Relaxed structures from a DFT study of Mn at the coincidence interface of Ru(0001) with Ta-terminated WC-type TaN(0001)

They can include metastable forms and reference structures, such as a clean host or a free molecule. Learned potentials proposed many of the starting structures, and made any amorphous part.

A slab (MnN39Ru96Ta52, net moment 7.3 μB), relaxed in r2SCAN with the first 42 atoms held:
188
Lattice="10.8172 0 0 -5.4086 9.368 0 0 0 34.49" pbc="T T F"
N 2.883 0.714 13.628
N 8.751 2.142 13.628
N 0.848 2.871 13.631
N 4.58 6.51 13.628
N -3.352 7.194 13.631
N 2.492 8.67 13.631
N 5.404 9.367 13.605
N 5.805 1.44 13.663
N 3.747 3.616 13.663
N 6.661 4.31 13.663
N -1.231 5.018 13.668
N 1.672 5.795 13.668
N -0.453 7.921 13.668
Ta 4.495 0.215 15.116
Ta 7.492 1 15.118
Ta -0.374 1.65 15.082
Ta 2.523 2.375 15.118
Ta 5.404 3.122 15.115
Ta 8.376 3.787 15.116
Ta 0.52 4.523 15.118
Ta 3.342 5.363 15.116
Ta 6.198 5.991 15.118
Ta -1.757 6.651 15.118
Ta 1.225 7.56 15.118
Ta 4.16 8.221 15.082
Ta -3.798 8.863 15.082
Ru 4.09 2.314 17.349
Ru 6.762 2.387 17.349
Ru 5.362 4.665 17.349
Ru 2.726 0.024 17.378
Ru 1.235 2.34 17.374
Ru 9.427 2.351 17.378
Ru 2.607 4.584 17.386
Ru -2.748 4.813 17.386
Ru 4.06 6.991 17.378
Ru -4.005 7.124 17.374
Ru 0.128 9.337 17.386
Ru 2.757 9.27 17.374
Ru 5.404 9.367 17.368
Ru -0.106 4.707 17.526
Ru 1.378 6.925 17.526
Ru -1.285 7.102 17.526
Ta 4.573 0.239 6.505
Ta 7.483 0.96 6.504
Ta -0.42 1.682 6.5
Ta 2.493 2.402 6.504
Ta 5.405 3.122 6.507
Ta 8.317 3.843 6.505
Ta 0.412 4.564 6.506
Ta 3.324 5.283 6.505
Ta 6.237 6.003 6.504
Ta -1.667 6.724 6.506
Ta 1.243 7.445 6.506
Ta 4.156 8.165 6.5
Ta -3.747 8.886 6.5
N 10.813 -0.001 7.963
N 2.909 0.721 7.968
N 5.819 1.441 7.972
N 8.732 2.162 7.968
N 0.829 2.884 7.968
N 3.741 3.603 7.972
N 6.653 4.321 7.972
N -1.252 5.043 7.972
N 1.66 5.765 7.972
N 4.573 6.484 7.968
N -3.332 7.203 7.968
N -0.421 7.926 7.972
N 2.49 8.647 7.968
Ta 4.571 0.239 9.365
Ta 7.483 0.96 9.362
Ta -0.419 1.681 9.356
Ta 2.493 2.403 9.362
Ta 5.404 3.122 9.367
Ta 8.318 3.841 9.365
Ta 0.413 4.564 9.366
Ta 3.325 5.285 9.365
Ta 6.238 6.003 9.362
Ta -1.668 6.723 9.366
Ta 1.242 7.446 9.366
Ta 4.155 8.167 9.356
Ta -3.748 8.886 9.356
N 10.813 -0.001 10.786
N 2.908 0.721 10.797
N 5.816 1.44 10.806
N 8.732 2.16 10.797
N 0.832 2.886 10.798
N 3.742 3.606 10.806
N 6.655 4.32 10.806
N -1.249 5.042 10.807
N 1.66 5.768 10.807
N 4.574 6.484 10.797
N -3.33 7.2 10.798
N -0.424 7.924 10.807
N 2.486 8.648 10.798
Ta 4.564 0.237 12.241
Ta 7.479 0.96 12.236
Ta -0.416 1.681 12.221
Ta 2.495 2.406 12.236
Ta 5.404 3.122 12.245
Ta 8.323 3.837 12.241
Ta 0.419 4.567 12.245
Ta 3.326 5.293 12.241
Ta 6.24 6 12.236
Ta -1.669 6.717 12.245
Ta 1.237 7.451 12.245
Ta 4.154 8.169 12.221
Ta -3.75 8.883 12.221
Ru 1.349 0.782 19.503
Ru 4.094 0.776 19.526
Ru 6.78 0.801 19.535
Ru 9.457 0.783 19.501
Ru -0.03 3.121 19.549
Ru 2.704 3.091 19.535
Ru 5.404 3.123 19.514
Ru 8.09 3.162 19.524
Ru 4.025 5.43 19.524
Ru 6.727 5.475 19.535
Ru -2.699 7.828 19.549
Ru 2.712 7.787 19.548
Ru 5.403 7.802 19.501
Ru 1.34 5.42 19.597
Ru -1.393 5.492 19.598
Ru 0.036 7.823 19.596
Ru 2.703 0.009 21.642
Ru 8.117 0 21.638
Ru 1.344 2.331 21.64
Ru 4.055 2.335 21.642
Ru 6.756 2.347 21.64
Ru 9.449 2.338 21.64
Ru 5.397 4.681 21.638
Ru 4.059 7.016 21.638
Ru 6.751 7.035 21.64
Ru 5.405 9.367 21.621
Ru 5.415 0.015 21.653
Ru -0.017 4.676 21.676
Ru 2.707 4.663 21.65
Ru 8.087 4.687 21.653
Ru -1.358 7.04 21.678
Ru 1.359 7.017 21.674
Ru 1.345 0.778 23.807
Ru 4.051 0.779 23.813
Ru 6.76 0.783 23.806
Ru 9.46 0.782 23.798
Ru -0.009 3.118 23.802
Ru 2.697 3.12 23.802
Ru 5.404 3.124 23.796
Ru 8.107 3.125 23.805
Ru -1.363 5.463 23.806
Ru 1.349 5.461 23.804
Ru 4.047 5.464 23.803
Ru 6.75 5.466 23.806
Ru -2.714 7.812 23.81
Ru -0.002 7.811 23.803
Ru 2.703 7.806 23.8
Ru 5.399 7.808 23.794
Ru 1.345 2.348 25.93
Ru 6.75 2.341 25.941
Ru 9.458 2.339 25.941
Ru 4.05 2.352 25.93
Ru -0.007 4.683 25.945
Ru 5.402 4.682 25.942
Ru 8.104 4.684 25.942
Ru -1.353 7.024 25.934
Ru 6.746 7.025 25.929
Ru 0 9.364 25.931
Ru 2.699 9.366 25.941
Ru 5.396 9.362 25.931
Ru 2.697 0.002 25.952
Ru 2.699 4.688 25.95
Ru 1.351 7.023 25.953
Ru 4.046 7.024 25.95
Ru 1.294 0.81 28.004
Ru 4.105 0.813 28.002
Ru 6.742 0.782 27.99
Ru 9.469 0.782 27.988
Ru -0.006 3.113 27.987
Ru 2.697 3.127 27.995
Ru 5.397 3.114 27.991
Ru 8.102 3.123 27.981
Ru -1.367 5.474 27.986
Ru 1.344 5.461 27.991
Ru 4.053 5.461 27.993
Ru 6.763 5.473 27.99
Ru -2.712 7.752 28.001
Ru -0.003 7.807 27.992
Ru 2.698 7.808 27.992
Ru 5.4 7.805 27.993
Mn 2.707 0.008 29.977

A slab (MnN39Ru96Ta52, net moment 7.6 μB), relaxed in r2SCAN with the first 42 atoms held:
188
Lattice="10.8172 0 0 -5.4086 9.368 0 0 0 34.49" pbc="T T F"
N 2.883 0.714 13.628
N 8.751 2.142 13.628
N 0.848 2.871 13.631
N 4.58 6.51 13.628
N -3.352 7.194 13.631
N 2.492 8.67 13.631
N 5.404 9.367 13.605
N 5.805 1.44 13.663
N 3.747 3.616 13.663
N 6.661 4.31 13.663
N -1.231 5.018 13.668
N 1.672 5.795 13.668
N -0.453 7.921 13.668
Ta 4.495 0.215 15.116
Ta 7.492 1 15.118
Ta -0.374 1.65 15.082
Ta 2.523 2.375 15.118
Ta 5.404 3.122 15.115
Ta 8.376 3.787 15.116
Ta 0.52 4.523 15.118
Ta 3.342 5.363 15.116
Ta 6.198 5.991 15.118
Ta -1.757 6.651 15.118
Ta 1.225 7.56 15.118
Ta 4.16 8.221 15.082
Ta -3.798 8.863 15.082
Ru 4.09 2.314 17.349
Ru 6.762 2.387 17.349
Ru 5.362 4.665 17.349
Ru 2.726 0.024 17.378
Ru 1.235 2.34 17.374
Ru 9.427 2.351 17.378
Ru 2.607 4.584 17.386
Ru -2.748 4.813 17.386
Ru 4.06 6.991 17.378
Ru -4.005 7.124 17.374
Ru 0.128 9.337 17.386
Ru 2.757 9.27 17.374
Ru 5.404 9.367 17.368
Ru -0.106 4.707 17.526
Ru 1.378 6.925 17.526
Ru -1.285 7.102 17.526
Ta 4.573 0.239 6.505
Ta 7.483 0.96 6.504
Ta -0.42 1.682 6.5
Ta 2.493 2.402 6.504
Ta 5.405 3.122 6.507
Ta 8.317 3.843 6.505
Ta 0.412 4.564 6.506
Ta 3.324 5.283 6.505
Ta 6.237 6.003 6.504
Ta -1.667 6.724 6.506
Ta 1.243 7.445 6.506
Ta 4.156 8.165 6.5
Ta -3.747 8.886 6.5
N 10.813 -0.001 7.963
N 2.909 0.721 7.968
N 5.819 1.441 7.972
N 8.732 2.162 7.968
N 0.829 2.884 7.968
N 3.742 3.603 7.972
N 6.653 4.322 7.972
N -1.252 5.043 7.972
N 1.66 5.765 7.972
N 4.573 6.484 7.968
N -3.331 7.203 7.968
N -0.421 7.926 7.972
N 2.49 8.647 7.968
Ta 4.571 0.239 9.365
Ta 7.483 0.96 9.362
Ta -0.419 1.681 9.356
Ta 2.493 2.403 9.362
Ta 5.404 3.122 9.367
Ta 8.318 3.841 9.365
Ta 0.413 4.564 9.366
Ta 3.325 5.285 9.365
Ta 6.238 6.003 9.362
Ta -1.668 6.723 9.366
Ta 1.242 7.446 9.366
Ta 4.156 8.167 9.356
Ta -3.748 8.886 9.356
N 10.813 -0.001 10.786
N 2.908 0.721 10.797
N 5.816 1.44 10.806
N 8.732 2.16 10.797
N 0.832 2.886 10.798
N 3.742 3.606 10.806
N 6.655 4.32 10.806
N -1.249 5.042 10.807
N 1.66 5.768 10.807
N 4.574 6.484 10.797
N -3.33 7.2 10.798
N -0.424 7.924 10.807
N 2.486 8.648 10.798
Ta 4.564 0.237 12.241
Ta 7.479 0.96 12.236
Ta -0.416 1.681 12.221
Ta 2.495 2.406 12.236
Ta 5.404 3.122 12.245
Ta 8.324 3.837 12.241
Ta 0.42 4.567 12.245
Ta 3.326 5.293 12.241
Ta 6.24 6 12.236
Ta -1.669 6.717 12.245
Ta 1.237 7.451 12.246
Ta 4.154 8.169 12.221
Ta -3.75 8.883 12.221
Ru 1.351 0.783 19.502
Ru 4.094 0.776 19.525
Ru 6.781 0.801 19.534
Ru 9.457 0.783 19.5
Ru -0.029 3.122 19.548
Ru 2.705 3.092 19.536
Ru 5.404 3.124 19.513
Ru 8.091 3.163 19.526
Ru 4.027 5.43 19.525
Ru 6.727 5.475 19.537
Ru -2.699 7.829 19.548
Ru 2.713 7.787 19.546
Ru 5.404 7.802 19.501
Ru 1.34 5.42 19.598
Ru -1.394 5.492 19.599
Ru 0.036 7.823 19.596
Ru 2.704 0.012 21.642
Ru 5.417 0.016 21.649
Ru 8.119 0.001 21.638
Ru 10.814 0 21.617
Ru 1.346 2.332 21.641
Ru 4.056 2.336 21.642
Ru 6.757 2.347 21.641
Ru 9.451 2.338 21.64
Ru 2.708 4.663 21.65
Ru 5.398 4.681 21.64
Ru 4.061 7.017 21.638
Ru 6.752 7.034 21.639
Ru -0.016 4.676 21.678
Ru 8.088 4.686 21.655
Ru -1.356 7.041 21.678
Ru 1.36 7.018 21.675
Ru 1.345 0.779 23.806
Ru 4.053 0.78 23.812
Ru 6.762 0.785 23.805
Ru 9.461 0.783 23.796
Ru -0.007 3.118 23.806
Ru 2.698 3.119 23.814
Ru 5.404 3.124 23.799
Ru 8.108 3.125 23.806
Ru -1.361 5.465 23.807
Ru 1.347 5.462 23.805
Ru 4.052 5.465 23.803
Ru 6.752 5.468 23.808
Ru -2.713 7.811 23.805
Ru -0.002 7.81 23.805
Ru 2.705 7.809 23.8
Ru 5.403 7.807 23.796
Ru 2.699 -0.001 25.938
Ru 8.11 0 25.945
Ru 1.343 2.343 25.936
Ru 4.055 2.346 25.936
Ru 6.754 2.343 25.946
Ru 9.458 2.341 25.945
Ru -0.006 4.683 25.949
Ru 2.701 4.695 25.922
Ru 5.405 4.683 25.945
Ru 8.106 4.683 25.945
Ru -1.358 7.027 25.949
Ru 1.348 7.026 25.949
Ru 4.054 7.026 25.947
Ru 6.755 7.028 25.944
Ru 0.005 9.364 25.923
Ru 5.393 9.362 25.922
Ru 1.314 0.764 27.999
Ru 4.088 0.766 28
Ru 6.752 0.782 27.99
Ru 9.464 0.783 27.988
Ru -0.003 3.121 27.997
Ru 5.4 3.121 28
Ru 8.104 3.122 27.99
Ru 2.698 3.163 28.002
Ru -1.358 5.467 27.987
Ru 1.347 5.459 27.987
Ru 4.054 5.459 27.989
Ru 6.757 5.465 27.991
Ru -2.708 7.813 27.997
Ru -0.006 7.81 27.987
Ru 2.7 7.806 27.988
Ru 5.409 7.809 27.988
Mn 2.703 1.561 30.032

A slab (MnN39Ru96Ta52, net moment 2.1 μB), relaxed in r2SCAN with the first 42 atoms held:
188
Lattice="10.8172 0 0 -5.4086 9.368 0 0 0 34.49" pbc="T T F"
N 2.883 0.714 13.628
N 8.751 2.142 13.628
N 0.848 2.871 13.631
N 4.58 6.51 13.628
N -3.352 7.194 13.631
N 2.492 8.67 13.631
N 5.404 9.367 13.605
N 5.805 1.44 13.663
N 3.747 3.616 13.663
N 6.661 4.31 13.663
N -1.231 5.018 13.668
N 1.672 5.795 13.668
N -0.453 7.921 13.668
Ta 4.495 0.215 15.116
Ta 7.492 1 15.118
Ta -0.374 1.65 15.082
Ta 2.523 2.375 15.118
Ta 5.404 3.122 15.115
Ta 8.376 3.787 15.116
Ta 0.52 4.523 15.118
Ta 3.342 5.363 15.116
Ta 6.198 5.991 15.118
Ta -1.757 6.651 15.118
Ta 1.225 7.56 15.118
Ta 4.16 8.221 15.082
Ta -3.798 8.863 15.082
Ru 4.09 2.314 17.349
Ru 6.762 2.387 17.349
Ru 5.362 4.665 17.349
Ru 2.726 0.024 17.378
Ru 1.235 2.34 17.374
Ru 9.427 2.351 17.378
Ru 2.607 4.584 17.386
Ru -2.748 4.813 17.386
Ru 4.06 6.991 17.378
Ru -4.005 7.124 17.374
Ru 0.128 9.337 17.386
Ru 2.757 9.27 17.374
Ru 5.404 9.367 17.368
Ru -0.106 4.707 17.526
Ru 1.378 6.925 17.526
Ru -1.285 7.102 17.526
Mn 10.812 0.002 4.356
Ta 4.586 0.24 6.504
Ta 7.505 0.954 6.492
Ta -0.428 1.703 6.509
Ta 2.477 2.387 6.492
Ta 5.405 3.121 6.502
Ta 8.31 3.854 6.504
Ta 0.407 4.568 6.505
Ta 3.318 5.272 6.503
Ta 6.232 6.025 6.492
Ta -1.661 6.727 6.505
Ta 1.242 7.439 6.505
Ta 4.141 8.149 6.509
Ta -3.725 8.881 6.509
N 10.813 -0.001 7.959
N 2.923 0.728 7.968
N 5.822 1.442 7.962
N 8.719 2.169 7.969
N 0.835 2.893 7.97
N 3.74 3.6 7.961
N 6.651 4.324 7.962
N -1.253 5.047 7.971
N 1.658 5.761 7.971
N 4.572 6.468 7.968
N -3.326 7.194 7.97
N -0.417 7.925 7.971
N 2.479 8.647 7.97
Ta 4.573 0.24 9.366
Ta 7.483 0.961 9.361
Ta -0.42 1.682 9.357
Ta 2.494 2.403 9.361
Ta 5.405 3.122 9.364
Ta 8.316 3.842 9.366
Ta 0.413 4.564 9.369
Ta 3.325 5.283 9.366
Ta 6.237 6.002 9.361
Ta -1.668 6.724 9.369
Ta 1.243 7.447 9.369
Ta 4.156 8.166 9.357
Ta -3.748 8.886 9.357
N 10.813 -0.001 10.785
N 2.909 0.721 10.797
N 5.818 1.44 10.805
N 8.731 2.161 10.797
N 0.832 2.886 10.798
N 3.742 3.605 10.804
N 6.654 4.321 10.805
N -1.249 5.042 10.808
N 1.66 5.768 10.808
N 4.573 6.484 10.797
N -3.33 7.2 10.798
N -0.423 7.924 10.808
N 2.487 8.648 10.798
Ta 4.564 0.237 12.241
Ta 7.479 0.96 12.236
Ta -0.416 1.681 12.221
Ta 2.495 2.406 12.236
Ta 5.404 3.122 12.244
Ta 8.323 3.837 12.241
Ta 0.419 4.567 12.246
Ta 3.326 5.292 12.241
Ta 6.24 6 12.236
Ta -1.669 6.717 12.246
Ta 1.237 7.451 12.246
Ta 4.154 8.169 12.221
Ta -3.75 8.883 12.221
Ru 1.35 0.782 19.501
Ru 4.094 0.776 19.525
Ru 6.78 0.801 19.535
Ru 9.457 0.782 19.501
Ru -0.03 3.121 19.549
Ru 2.704 3.091 19.536
Ru 5.403 3.123 19.513
Ru 8.09 3.162 19.525
Ru 4.025 5.43 19.525
Ru 6.726 5.476 19.535
Ru -2.699 7.829 19.548
Ru 2.713 7.787 19.548
Ru 5.403 7.803 19.501
Ru 1.341 5.42 19.598
Ru -1.393 5.492 19.597
Ru 0.036 7.823 19.597
Ru 2.703 0.01 21.641
Ru 8.118 0 21.64
Ru 1.343 2.332 21.64
Ru 4.057 2.337 21.641
Ru 6.757 2.347 21.641
Ru 9.449 2.338 21.641
Ru 5.398 4.681 21.641
Ru 4.06 7.017 21.64
Ru 6.751 7.034 21.64
Ru 5.404 9.367 21.621
Ru 5.417 0.015 21.653
Ru -0.017 4.677 21.678
Ru 2.707 4.663 21.653
Ru 8.088 4.686 21.653
Ru -1.356 7.039 21.678
Ru 1.36 7.018 21.677
Ru 1.345 0.778 23.799
Ru 4.053 0.78 23.805
Ru 6.759 0.783 23.807
Ru 9.463 0.781 23.799
Ru -0.007 3.118 23.802
Ru 2.698 3.118 23.807
Ru 5.403 3.123 23.796
Ru 8.107 3.125 23.805
Ru -1.363 5.465 23.807
Ru 1.349 5.461 23.807
Ru 4.048 5.464 23.805
Ru 6.751 5.468 23.807
Ru -2.714 7.811 23.802
Ru -0.003 7.811 23.807
Ru 2.704 7.808 23.802
Ru 5.401 7.809 23.798
Ru 2.698 0.002 25.942
Ru 5.402 0.002 25.942
Ru 10.811 0 25.942
Ru 1.344 2.341 25.941
Ru 4.052 2.343 25.942
Ru 6.753 2.342 25.942
Ru 9.458 2.34 25.942
Ru -0.007 4.682 25.945
Ru 2.7 4.683 25.942
Ru 5.403 4.682 25.942
Ru 8.105 4.683 25.942
Ru -1.36 7.027 25.945
Ru 1.348 7.026 25.945
Ru 4.052 7.026 25.942
Ru 6.754 7.028 25.941
Ru 2.7 9.367 25.941
Ru 1.348 0.782 27.987
Ru 4.054 0.784 27.988
Ru 6.755 0.78 27.989
Ru 9.459 0.781 27.987
Ru -0.007 3.123 27.986
Ru 2.699 3.124 27.989
Ru 5.403 3.123 27.99
Ru 8.104 3.122 27.988
Ru -1.359 5.466 27.986
Ru 1.347 5.462 27.986
Ru 4.053 5.462 27.988
Ru 6.757 5.464 27.989
Ru -2.709 7.808 27.986
Ru -0.003 7.808 27.986
Ru 2.7 7.806 27.986
Ru 5.405 7.806 27.987
